Relaxed structures: ZrTi2O

In ZrTi2O, a fraction x of the Ti atoms was replaced by V. Every composition used one cell of 8 atoms with 4 of these sites, and the atoms and the lattice relaxed.

ZrTi2O (Cmmm), relaxed in PBEsol (our DFT code):
{"group": "Cmmm", "cell": {"a": 4.608, "b": 8.336, "c": 3.0}, "sites": [["O", "2b", 0, 0.5, 0], ["Ti", "4j", 0, 0.3296, 0.5], ["Zr", "2a", 0, 0, 0]]}

ZrTi2O (Cmmm), relaxed in rMS-RPBEl (VASP):
{"group": "Cmmm", "cell": {"a": 4.688, "b": 8.427, "c": 3.035}, "sites": [["O", "2b", 0, 0.5, 0], ["Ti", "4j", 0, 0.3279, 0.5], ["Zr", "2a", 0, 0, 0]]}

Zr2Ti3VO2 (Imm2), relaxed in HSE06 (our DFT code):
{"group": "Imm2", "cell": {"a": 4.617, "b": 5.941, "c": 8.273}, "sites": [["O", "4d", 0, 0.2474, 0.4991], ["Ti", "2a", 0, 0, 0.3278], ["Ti", "2b", 0, 0.5, 0.3242], ["Ti", "2b", 0, 0.5, 0.6722], ["V", "2a", 0, 0, 0.6763], ["Zr", "4d", 0, 0.2507, 0.0006]]}

ZrTiVO (Immm), relaxed in LDA (VASP):
{"group": "Immm", "cell": {"a": 4.511, "b": 5.792, "c": 8.144}, "sites": [["O", "4h", 0, 0.247, 0.5], ["Ti", "4j", 0, 0.5, 0.3214], ["V", "4i", 0, 0, 0.3264], ["Zr", "4g", 0, 0.2513, 0]]}

ZrTiVO (Immm), relaxed in rMS-RPBEl (VASP):
{"group": "Immm", "cell": {"a": 4.626, "b": 5.896, "c": 8.303}, "sites": [["O", "4h", 0, 0.2458, 0.5], ["Ti", "4j", 0, 0.5, 0.3216], ["V", "4i", 0, 0, 0.3238], ["Zr", "4g", 0, 0.2514, 0]]}

ZrTiVO (Immm), relaxed in r2SCAN (our DFT code):
{"group": "Immm", "cell": {"a": 4.609, "b": 5.875, "c": 8.26}, "sites": [["O", "4h", 0, 0.2455, 0.5], ["Ti", "4j", 0, 0.5, 0.3229], ["V", "4i", 0, 0, 0.3236], ["Zr", "4g", 0, 0.2516, 0]]}

ZrTiVO (Immm), relaxed in HSE06 (our DFT code):
{"group": "Immm", "cell": {"a": 4.577, "b": 5.841, "c": 8.244}, "sites": [["O", "4h", 0, 0.2426, 0.5], ["Ti", "4j", 0, 0.5, 0.3252], ["V", "4i", 0, 0, 0.3199], ["Zr", "4g", 0, 0.2525, 0]]}

Zr2TiV3O2 (Imm2), relaxed in r2SCAN (our DFT code):
{"group": "Imm2", "cell": {"a": 4.579, "b": 5.8, "c": 8.207}, "sites": [["O", "4d", 0, 0.2527, 0.4997], ["Ti", "2a", 0, 0, 0.6776], ["V", "2a", 0, 0, 0.3203], ["V", "2b", 0, 0.5, 0.3216], ["V", "2b", 0, 0.5, 0.6811], ["Zr", "4d", 0, 0.2494, 0]]}

Zr2TiV3O2 (Imm2), relaxed in HSE06 (our DFT code):
{"group": "Imm2", "cell": {"a": 4.558, "b": 5.741, "c": 8.208}, "sites": [["O", "4d", 0, 0.2548, 0.4998], ["Ti", "2a", 0, 0, 0.676], ["V", "2a", 0, 0, 0.3211], ["V", "2b", 0, 0.5, 0.3182], ["V", "2b", 0, 0.5, 0.6852], ["Zr", "4d", 0, 0.2493, 0]]}

ZrV2O (Cmmm), spin-polarized, relaxed in PBEsol (our DFT code):
{"group": "Cmmm", "cell": {"a": 4.478, "b": 7.912, "c": 2.945}, "sites": [["O", "2b", 0, 0.5, 0], ["V", "4j", 0, 0.3233, 0.5], ["Zr", "2a", 0, 0, 0]]}

ZrV2O (Cmmm), spin-polarized, relaxed in r2SCAN (our DFT code) (doubtful):
{"group": "Cmmm", "cell": {"a": 4.502, "b": 8.051, "c": 2.966}, "sites": [["O", "2b", 0, 0.5, 0], ["V", "4j", 0, 0.3227, 0.5], ["Zr", "2a", 0, 0, 0]]}

ZrV2O (Cmmm), spin-polarized, relaxed in HSE06 (our DFT code) (doubtful):
{"group": "Cmmm", "cell": {"a": 4.477, "b": 8.425, "c": 2.816}, "sites": [["O", "2b", 0, 0.5, 0], ["V", "4j", 0, 0.3191, 0.5], ["Zr", "2a", 0, 0, 0]]}
